Relaxed structures: F-43m BeS(110) on Fm-3m LiCl(100)

3 cells of BeS(110) on 4 of LiCl(100), with [001] along [001]; the film is strained by +4.5% and −1.5% in the plane and −1.0% along its normal. The learned potential PET-MAD placed the film on the substrate, for up to three pairs of terminations. DFT then relaxed up to 6 Å on each side of the interface, with the rest of the substrate held and the rest of the film rigid, and the same atoms of each slab alone.

The interface (33 Be, 32 Cl, 32 Li and 33 S atoms), relaxed in r2SCAN+rVV10:
130
Lattice="3.5939 3.5939 0 -7.1879 7.1879 0 0 0 51.2" pbc="T T F"
Cl -3.591 3.591 6.603
Cl 0.003 3.591 6.603
Cl -7.185 7.185 6.603
Cl -3.591 7.185 6.603
Li -1.794 1.8 6.779
Li 1.8 1.8 6.779
Li -5.388 5.394 6.779
Li -1.794 5.394 6.779
Li -3.585 3.6 9.143
Li 0.009 3.6 9.143
Li -7.179 7.194 9.143
Li -3.585 7.194 9.143
Cl -1.797 5.388 9.209
Cl 1.797 5.388 9.209
Cl -5.391 8.982 9.209
Cl -1.797 8.982 9.209
Cl 0 0 11.728
Li -1.797 1.797 11.728
Li 1.797 1.797 11.728
Cl -3.594 3.594 11.728
Cl 0 3.594 11.728
Li -5.391 5.391 11.728
Li -1.797 5.391 11.728
Cl -3.594 7.188 11.728
Li 0 0 14.269
Cl -1.797 1.797 14.269
Cl 1.797 1.797 14.269
Li -3.594 3.594 14.269
Li 0 3.594 14.269
Cl -5.391 5.391 14.269
Cl -1.797 5.391 14.269
Li -3.594 7.188 14.269
Cl 0 0 16.81
Li -1.797 1.797 16.81
Li 1.797 1.797 16.81
Cl -3.594 3.594 16.81
Cl 0 3.594 16.81
Li -5.391 5.391 16.81
Li -1.797 5.391 16.81
Cl -3.594 7.188 16.81
Li 0 0 19.352
Cl -1.797 1.797 19.352
Cl 1.797 1.797 19.352
Li -3.594 3.594 19.352
Li 0 3.594 19.352
Cl -5.391 5.391 19.352
Cl -1.797 5.391 19.352
Li -3.594 7.188 19.352
Li -1.796 5.388 21.711
Li -1.826 1.829 21.944
Li 1.79 1.817 21.944
Cl -3.596 3.596 21.867
Cl -0.037 3.633 21.913
Li -5.359 5.362 21.948
Cl -7.177 7.189 21.903
Cl -3.558 7.154 21.914
Li -3.683 7.302 24.315
Cl -1.82 1.823 24.351
Li 0.05 3.566 24.363
Cl -1.76 8.946 24.379
Cl 1.805 1.826 24.53
Li -0.001 0.02 24.569
Li -0.035 7.177 25.388
Cl -1.674 5.337 25.648
S -6.769 7.413 27.493
S -1.97 2.653 27.585
S -4.335 5.017 27.584
Be -2.279 4.704 27.657
Be -0.08 2.126 27.982
Be -4.871 6.909 27.98
Be -4.054 10.125 29.212
S 1.053 3.261 29.256
Be 0.744 5.382 29.251
S -1.332 5.656 29.264
Be -1.612 7.728 29.252
S -3.732 8.041 29.252
Be 0.15 2.351 30.985
S -1.945 2.649 30.982
Be -2.24 4.75 30.964
S -4.342 5.046 30.979
Be -4.641 7.14 30.984
S -6.744 7.434 30.951
S 1.052 3.251 32.667
Be 0.752 5.347 32.667
S -1.345 5.647 32.667
Be -1.644 7.743 32.667
S -3.74 8.043 32.667
Be -4.04 10.139 32.667
Be 0.153 2.352 34.37
S -1.943 2.652 34.37
Be -2.243 4.748 34.37
S -4.339 5.048 34.37
Be -4.639 7.144 34.37
S -6.735 7.444 34.37
S 1.052 3.251 36.072
Be 0.752 5.347 36.072
S -1.345 5.647 36.072
Be -1.644 7.743 36.072
S -3.74 8.043 36.072
Be -4.04 10.139 36.072
Be 0.153 2.352 37.774
S -1.943 2.652 37.774
Be -2.243 4.748 37.774
S -4.339 5.048 37.774
Be -4.639 7.144 37.774
S -6.735 7.444 37.774
S 1.052 3.251 39.477
Be 0.752 5.347 39.477
S -1.345 5.647 39.477
Be -1.644 7.743 39.477
S -3.74 8.043 39.477
Be -4.04 10.139 39.477
Be 0.149 2.35 41.15
S -1.949 2.647 41.176
Be -2.247 4.746 41.15
S -4.345 5.043 41.176
Be -4.643 7.142 41.15
S -6.741 7.439 41.176
S 1.053 3.252 42.866
Be 0.75 5.345 42.91
S -1.343 5.648 42.866
Be -1.646 7.741 42.91
S -3.739 8.044 42.866
Be -4.042 10.137 42.91
Be -0.094 2.109 44.128
Be -2.49 4.505 44.128
Be -4.886 6.901 44.128
S -1.978 2.621 44.618
S -4.374 5.017 44.618
S -6.77 7.413 44.618

The strained slab of F-43m BeS(110) alone (33 Be and 33 S atoms), relaxed in r2SCAN+rVV10:
66
Lattice="3.5939 3.5939 0 -7.1879 7.1879 0 0 0 30.24" pbc="T T F"
S -1.963 2.633 6.564
S -4.359 5.03 6.564
S -6.755 7.426 6.564
Be -0.072 2.129 7.031
Be -2.468 4.524 7.031
Be -4.864 6.921 7.031
S 1.061 3.261 8.313
Be 0.758 5.354 8.261
S -1.336 5.657 8.313
Be -1.638 7.75 8.261
S -3.731 8.052 8.313
Be -4.034 10.146 8.261
Be 0.157 2.357 10.034
S -1.945 2.651 10.014
Be -2.239 4.753 10.034
S -4.341 5.047 10.015
Be -4.635 7.149 10.034
S -6.737 7.443 10.014
S 1.058 3.257 11.715
Be 0.758 5.354 11.715
S -1.338 5.654 11.715
Be -1.637 7.75 11.715
S -3.734 8.049 11.715
Be -4.034 10.146 11.715
Be 0.159 2.359 13.418
S -1.937 2.659 13.418
Be -2.236 4.755 13.418
S -4.333 5.054 13.418
Be -4.633 7.151 13.418
S -6.729 7.45 13.418
S 1.058 3.257 15.12
Be 0.758 5.354 15.12
S -1.338 5.654 15.12
Be -1.637 7.75 15.12
S -3.734 8.049 15.12
Be -4.034 10.146 15.12
Be 0.159 2.359 16.823
S -1.937 2.659 16.823
Be -2.236 4.755 16.823
S -4.333 5.054 16.823
Be -4.633 7.151 16.823
S -6.729 7.45 16.823
S 1.058 3.257 18.525
Be 0.758 5.354 18.525
S -1.338 5.654 18.525
Be -1.637 7.75 18.525
S -3.734 8.049 18.525
Be -4.034 10.146 18.525
Be 0.156 2.357 20.199
S -1.943 2.654 20.224
Be -2.24 4.753 20.199
S -4.339 5.05 20.224
Be -4.636 7.149 20.199
S -6.735 7.446 20.224
S 1.06 3.259 21.915
S -1.337 5.655 21.915
S -3.732 8.051 21.915
Be 0.756 5.352 21.958
Be -1.64 7.748 21.958
Be -4.036 10.144 21.958
Be -0.088 2.115 23.176
Be -2.484 4.511 23.176
Be -4.88 6.907 23.176
S -1.972 2.628 23.666
S -4.367 5.024 23.666
S -6.763 7.42 23.666
